Relaxed structures from a DFT study of the reaction InCH3(g) → InCH3* (adsorption of a growth species) on clean AlN(11-20)

They can include metastable forms, forms that only their symmetry keeps from distorting, and reference structures, such as a clean host or a free molecule. Many lattices were held, and may come from another functional. Learned potentials proposed many of the starting structures, and made any amorphous part.

A slab (40 Al, 1 C, 19 H, 1 In and 40 N atoms), relaxed in r2SCAN+rVV10 with the first 32 atoms held:
101
Lattice="10.7519 0 0 0 9.9456 0 0 0 25" pbc="T T F"
H 3.729 1.994 6
H 9.105 1.994 6
H 1.647 4.48 6
H 7.022 4.48 6
H 3.729 6.966 6
H 9.105 6.966 6
H 1.647 9.453 6
H 7.022 9.453 6
H 1.376 2.213 6.469
H 6.752 2.213 6.469
H 4 4.699 6.469
H 9.376 4.699 6.469
H 1.376 7.186 6.469
H 6.752 7.186 6.469
H 4 9.672 6.469
H 9.376 9.672 6.469
Al 0.896 0 7.3
Al 6.272 0 7.3
N 0.896 1.898 7.3
N 6.272 1.898 7.3
Al 4.48 2.486 7.3
Al 9.856 2.486 7.3
N 4.48 4.385 7.3
N 9.856 4.385 7.3
Al 0.896 4.973 7.3
Al 6.272 4.973 7.3
N 0.896 6.871 7.3
N 6.272 6.871 7.3
Al 4.48 7.459 7.3
Al 9.856 7.459 7.3
N 4.48 9.357 7.3
N 9.856 9.357 7.3
Al 3.56 0.023 8.844
Al 8.936 0.023 8.842
Al 1.816 2.516 8.843
Al 7.192 2.511 8.842
Al 3.557 4.999 8.846
Al 8.938 4.995 8.845
Al 1.819 7.478 8.845
Al 7.192 7.483 8.844
N 3.596 1.912 8.861
N 8.972 1.91 8.858
N 1.774 4.403 8.872
N 7.154 4.399 8.861
N 3.602 6.887 8.872
N 8.974 6.883 8.86
N 1.779 9.366 8.861
N 7.155 9.371 8.861
Al 0.888 0.018 10.387
Al 6.261 0.019 10.39
N 0.91 1.916 10.387
N 6.283 1.919 10.388
Al 4.489 2.506 10.389
Al 9.867 2.503 10.386
N 4.467 4.406 10.393
N 9.84 4.398 10.39
Al 0.883 4.98 10.428
Al 6.263 4.997 10.39
N 0.908 6.884 10.396
N 6.291 6.894 10.394
Al 4.498 7.481 10.412
Al 9.868 7.475 10.386
N 4.467 9.379 10.39
N 9.847 9.373 10.388
N 8.953 1.889 11.94
Al 3.579 0.011 11.991
N 3.583 1.911 11.957
Al 1.802 2.503 11.982
Al 7.183 2.504 11.981
N 1.782 4.392 11.988
N 7.164 4.397 11.951
Al 3.564 4.978 11.983
Al 8.958 4.975 11.995
N 3.596 6.882 11.986
N 8.973 6.87 11.951
Al 1.813 7.456 11.962
Al 7.184 7.469 11.996
N 1.796 9.351 11.955
N 7.173 9.364 11.952
Al 8.948 9.94 11.985
Al 0.728 0.105 13.29
Al 6.126 0.13 13.302
Al 4.644 2.602 13.309
Al 9.982 2.595 13.296
Al 6.119 5.098 13.311
Al 10.022 7.539 13.305
Al 4.635 7.585 13.422
N 0.869 1.867 13.456
N 6.286 1.9 13.479
N 4.473 4.378 13.495
N 9.837 4.359 13.48
Al 0.804 4.946 13.53
N 0.922 6.818 13.497
N 6.29 6.861 13.487
N 9.862 9.305 13.477
N 4.497 9.373 13.471
H 1.371 3.363 14.983
In 2.632 6.52 15.029
C 1.616 4.366 15.39
H 2.603 4.169 15.828
H 0.903 4.55 16.202

A slab (40 Al, 1 C, 19 H, 1 In and 40 N atoms), relaxed in r2SCAN+rVV10 with the first 32 atoms held:
101
Lattice="10.7519 0 0 0 9.9456 0 0 0 25" pbc="T T F"
H 3.729 1.994 6
H 9.105 1.994 6
H 1.647 4.48 6
H 7.022 4.48 6
H 3.729 6.966 6
H 9.105 6.966 6
H 1.647 9.453 6
H 7.022 9.453 6
H 1.376 2.213 6.469
H 6.752 2.213 6.469
H 4 4.699 6.469
H 9.376 4.699 6.469
H 1.376 7.186 6.469
H 6.752 7.186 6.469
H 4 9.672 6.469
H 9.376 9.672 6.469
Al 0.896 0 7.3
Al 6.272 0 7.3
N 0.896 1.898 7.3
N 6.272 1.898 7.3
Al 4.48 2.486 7.3
Al 9.856 2.486 7.3
N 4.48 4.385 7.3
N 9.856 4.385 7.3
Al 0.896 4.973 7.3
Al 6.272 4.973 7.3
N 0.896 6.871 7.3
N 6.272 6.871 7.3
Al 4.48 7.459 7.3
Al 9.856 7.459 7.3
N 4.48 9.357 7.3
N 9.856 9.357 7.3
Al 3.56 0.025 8.842
Al 8.936 0.029 8.842
Al 1.814 2.508 8.845
Al 7.195 2.512 8.846
Al 3.56 4.997 8.844
Al 8.933 4.991 8.845
Al 1.816 7.483 8.842
Al 7.192 7.482 8.843
N 3.598 1.913 8.861
N 8.978 1.917 8.872
N 1.778 4.397 8.86
N 7.149 4.401 8.872
N 3.597 6.885 8.861
N 8.973 6.88 8.86
N 1.78 9.369 8.858
N 7.156 9.371 8.861
Al 0.885 0.016 10.385
Al 6.262 0.02 10.389
N 0.913 1.912 10.39
N 6.285 1.92 10.392
Al 4.489 2.511 10.39
Al 9.869 2.494 10.427
N 4.461 4.408 10.394
N 9.844 4.398 10.396
Al 0.884 4.989 10.387
Al 6.254 4.995 10.413
N 0.905 6.887 10.388
N 6.285 6.894 10.39
Al 4.49 7.479 10.39
Al 9.864 7.477 10.387
N 4.469 9.378 10.388
N 9.842 9.375 10.387
N 1.799 9.348 11.94
Al 3.569 0.018 11.981
Al 8.95 0.016 11.982
N 3.589 1.911 11.952
N 8.97 1.906 11.987
Al 1.795 2.49 11.995
Al 7.188 2.492 11.981
N 1.778 4.385 11.952
N 7.156 4.396 11.985
Al 3.568 4.983 11.997
Al 8.939 4.969 11.962
N 3.579 6.879 11.952
N 8.956 6.865 11.954
Al 1.803 7.453 11.986
Al 7.172 7.47 11.991
N 7.169 9.37 11.957
Al 0.771 0.107 13.295
Al 6.108 0.116 13.309
Al 4.634 2.614 13.311
Al 0.727 5.052 13.306
Al 4.626 7.591 13.302
Al 10.022 7.564 13.291
Al 6.119 5.1 13.427
N 0.916 1.871 13.48
N 6.281 1.893 13.495
Al 9.95 2.46 13.525
N 9.828 4.33 13.497
N 4.462 4.377 13.487
N 0.888 6.819 13.478
N 6.255 6.889 13.472
N 9.883 9.326 13.456
N 4.467 9.36 13.48
H 9.385 0.879 14.968
In 8.102 4.005 15.02
C 9.137 1.875 15.39
H 8.159 1.663 15.839
H 9.86 2.06 16.193

A slab (40 Al, 1 C, 19 H, 1 In and 40 N atoms), relaxed in r2SCAN+rVV10 with the first 32 atoms held:
101
Lattice="10.7519 0 0 0 9.9456 0 0 0 25" pbc="T T F"
H 3.729 1.994 6
H 9.105 1.994 6
H 1.647 4.48 6
H 7.022 4.48 6
H 3.729 6.966 6
H 9.105 6.966 6
H 1.647 9.453 6
H 7.022 9.453 6
H 1.376 2.213 6.469
H 6.752 2.213 6.469
H 4 4.699 6.469
H 9.376 4.699 6.469
H 1.376 7.186 6.469
H 6.752 7.186 6.469
H 4 9.672 6.469
H 9.376 9.672 6.469
Al 0.896 0 7.3
Al 6.272 0 7.3
N 0.896 1.898 7.3
N 6.272 1.898 7.3
Al 4.48 2.486 7.3
Al 9.856 2.486 7.3
N 4.48 4.385 7.3
N 9.856 4.385 7.3
Al 0.896 4.973 7.3
Al 6.272 4.973 7.3
N 0.896 6.871 7.3
N 6.272 6.871 7.3
Al 4.48 7.459 7.3
Al 9.856 7.459 7.3
N 4.48 9.357 7.3
N 9.856 9.357 7.3
Al 3.56 0.025 8.842
Al 8.936 0.029 8.842
Al 1.814 2.508 8.845
Al 7.195 2.512 8.846
Al 3.56 4.997 8.845
Al 8.933 4.992 8.845
Al 1.816 7.482 8.843
Al 7.191 7.482 8.844
N 3.598 1.912 8.861
N 8.978 1.917 8.872
N 1.778 4.397 8.86
N 7.149 4.401 8.872
N 3.597 6.885 8.861
N 8.973 6.88 8.86
N 1.78 9.369 8.858
N 7.156 9.371 8.861
Al 0.886 0.016 10.386
Al 6.262 0.02 10.389
N 0.913 1.912 10.391
N 6.285 1.919 10.392
Al 4.489 2.511 10.39
Al 9.87 2.494 10.426
N 4.46 4.408 10.394
N 9.844 4.398 10.396
Al 0.884 4.988 10.387
Al 6.254 4.995 10.413
N 0.905 6.886 10.388
N 6.285 6.894 10.39
Al 4.49 7.478 10.39
Al 9.864 7.477 10.387
N 4.469 9.378 10.388
N 9.842 9.374 10.387
N 1.799 9.347 11.941
Al 3.57 0.018 11.981
Al 8.95 0.016 11.981
N 3.59 1.911 11.952
N 8.971 1.905 11.987
Al 1.796 2.489 11.995
Al 7.189 2.492 11.98
N 1.778 4.384 11.953
N 7.156 4.396 11.984
Al 3.568 4.983 11.998
Al 8.938 4.97 11.962
N 3.579 6.879 11.953
N 8.956 6.865 11.954
Al 1.803 7.453 11.986
Al 7.173 7.47 11.991
N 7.169 9.371 11.957
Al 0.771 0.106 13.295
Al 6.109 0.116 13.309
Al 4.636 2.614 13.311
Al 0.726 5.052 13.306
Al 4.627 7.591 13.302
Al 10.021 7.564 13.291
Al 6.121 5.099 13.429
N 0.917 1.87 13.481
N 6.284 1.893 13.496
Al 9.953 2.461 13.523
N 9.826 4.329 13.496
N 4.464 4.376 13.487
N 0.887 6.819 13.477
N 6.256 6.889 13.472
N 9.882 9.327 13.457
N 4.468 9.361 13.48
H 9.375 0.882 14.963
In 8.091 3.988 15.013
C 9.15 1.878 15.397
H 8.192 1.67 15.889
H 9.903 2.06 16.172

A slab (40 Al, 1 C, 19 H, 1 In and 40 N atoms), relaxed in r2SCAN+rVV10 with the first 32 atoms held:
101
Lattice="10.7519 0 0 0 9.9456 0 0 0 25" pbc="T T F"
H 3.729 1.994 6
H 9.105 1.994 6
H 1.647 4.48 6
H 7.022 4.48 6
H 3.729 6.966 6
H 9.105 6.966 6
H 1.647 9.453 6
H 7.022 9.453 6
H 1.376 2.213 6.469
H 6.752 2.213 6.469
H 4 4.699 6.469
H 9.376 4.699 6.469
H 1.376 7.186 6.469
H 6.752 7.186 6.469
H 4 9.672 6.469
H 9.376 9.672 6.469
Al 0.896 0 7.3
Al 6.272 0 7.3
N 0.896 1.898 7.3
N 6.272 1.898 7.3
Al 4.48 2.486 7.3
Al 9.856 2.486 7.3
N 4.48 4.385 7.3
N 9.856 4.385 7.3
Al 0.896 4.973 7.3
Al 6.272 4.973 7.3
N 0.896 6.871 7.3
N 6.272 6.871 7.3
Al 4.48 7.459 7.3
Al 9.856 7.459 7.3
N 4.48 9.357 7.3
N 9.856 9.357 7.3
Al 3.56 0.022 8.843
Al 8.936 0.017 8.844
Al 1.818 2.509 8.841
Al 7.192 2.511 8.843
Al 3.56 4.998 8.842
Al 8.934 5.003 8.843
Al 1.812 7.484 8.846
Al 7.195 7.481 8.848
N 3.598 1.911 8.86
N 8.972 1.909 8.857
N 1.778 4.397 8.859
N 7.153 4.4 8.868
N 3.596 6.885 8.86
N 8.98 6.888 8.881
N 1.779 9.371 8.859
N 7.154 9.369 8.86
Al 0.882 0.013 10.387
Al 6.264 0.014 10.391
N 0.908 1.915 10.386
N 6.287 1.916 10.388
Al 4.493 2.505 10.388
Al 9.867 2.496 10.381
N 4.461 4.404 10.392
N 9.845 4.399 10.396
Al 0.886 5 10.383
Al 6.254 4.994 10.403
N 0.906 6.891 10.391
N 6.287 6.89 10.395
Al 4.489 7.476 10.392
Al 9.864 7.479 10.446
N 4.47 9.375 10.387
N 9.84 9.377 10.39
N 3.588 1.897 11.945
N 8.958 1.907 11.946
N 1.774 4.381 11.946
Al 8.935 4.998 11.945
N 3.572 6.877 11.95
N 1.797 9.367 11.943
Al 3.572 0.003 11.982
Al 1.815 2.489 11.977
Al 7.175 2.491 11.987
N 7.161 4.389 11.971
Al 3.559 4.983 11.988
N 8.971 6.876 12.024
Al 1.781 7.474 11.999
Al 7.188 7.458 11.999
N 7.169 9.358 11.957
Al 8.956 9.937 11.996
Al 0.742 0.106 13.293
Al 6.111 0.104 13.308
Al 10.027 2.547 13.291
Al 4.627 2.586 13.311
Al 0.764 5.11 13.3
Al 4.62 7.567 13.306
Al 6.09 5.049 13.378
N 0.918 1.883 13.478
N 6.267 1.873 13.475
N 4.44 4.349 13.48
N 9.851 4.35 13.512
N 6.25 6.84 13.471
N 0.89 6.862 13.48
N 4.474 9.336 13.479
N 9.867 9.365 13.471
Al 9.93 7.541 13.592
In 8.321 5.084 15.065
C 9.384 7.199 15.598
H 10.042 8.083 15.671
H 8.44 7.544 16.033
H 9.874 6.518 16.315

A slab (40 Al, 1 C, 19 H, 1 In and 40 N atoms), relaxed in r2SCAN+rVV10 with the first 32 atoms held:
101
Lattice="10.7519 0 0 0 9.9456 0 0 0 25" pbc="T T F"
H 3.729 1.994 6
H 9.105 1.994 6
H 1.647 4.48 6
H 7.022 4.48 6
H 3.729 6.966 6
H 9.105 6.966 6
H 1.647 9.453 6
H 7.022 9.453 6
H 1.376 2.213 6.469
H 6.752 2.213 6.469
H 4 4.699 6.469
H 9.376 4.699 6.469
H 1.376 7.186 6.469
H 6.752 7.186 6.469
H 4 9.672 6.469
H 9.376 9.672 6.469
Al 0.896 0 7.3
Al 6.272 0 7.3
N 0.896 1.898 7.3
N 6.272 1.898 7.3
Al 4.48 2.486 7.3
Al 9.856 2.486 7.3
N 4.48 4.385 7.3
N 9.856 4.385 7.3
Al 0.896 4.973 7.3
Al 6.272 4.973 7.3
N 0.896 6.871 7.3
N 6.272 6.871 7.3
Al 4.48 7.459 7.3
Al 9.856 7.459 7.3
N 4.48 9.357 7.3
N 9.856 9.357 7.3
Al 3.558 0.026 8.846
Al 8.938 0.022 8.845
Al 1.819 2.505 8.845
Al 7.192 2.511 8.844
Al 3.56 4.996 8.844
Al 8.936 4.997 8.843
Al 1.816 7.489 8.843
Al 7.192 7.484 8.842
N 3.603 1.914 8.872
N 8.974 1.911 8.86
N 1.78 4.394 8.86
N 7.155 4.398 8.86
N 3.596 6.885 8.86
N 8.973 6.883 8.858
N 1.774 9.376 8.873
N 7.154 9.372 8.86
Al 0.883 0.008 10.427
Al 6.263 0.025 10.39
N 0.909 1.912 10.396
N 6.291 1.922 10.393
Al 4.498 2.509 10.413
Al 9.868 2.503 10.386
N 4.467 4.407 10.389
N 9.848 4.401 10.386
Al 0.889 4.991 10.387
Al 6.262 4.993 10.389
N 0.911 6.889 10.387
N 6.283 6.893 10.387
Al 4.49 7.48 10.389
Al 9.867 7.476 10.386
N 4.467 9.38 10.393
N 9.84 9.372 10.391
N 8.954 6.862 11.94
Al 3.565 0.006 11.983
Al 8.958 0.004 11.995
N 3.597 1.91 11.986
N 8.974 1.899 11.951
Al 1.814 2.484 11.961
Al 7.184 2.497 11.996
N 1.796 4.379 11.954
N 7.174 4.392 11.951
Al 3.58 4.984 11.991
Al 8.95 4.969 11.984
N 3.584 6.884 11.957
Al 1.803 7.477 11.982
Al 7.184 7.478 11.98
N 1.783 9.366 11.989
N 7.165 9.371 11.951
Al 6.118 0.126 13.311
Al 10.023 2.568 13.304
Al 0.731 5.08 13.291
Al 6.128 5.105 13.3
Al 4.645 7.575 13.309
Al 9.983 7.568 13.296
Al 4.634 2.614 13.427
N 0.922 1.846 13.497
N 6.29 1.89 13.486
N 9.864 4.335 13.476
N 4.499 4.403 13.471
N 0.871 6.842 13.457
N 6.287 6.874 13.478
N 9.838 9.332 13.481
N 4.473 9.351 13.495
Al 0.803 9.921 13.528
In 2.632 1.544 15.026
H 1.386 8.342 14.971
C 1.614 9.343 15.391
H 2.59 9.15 15.854
H 0.881 9.518 16.187
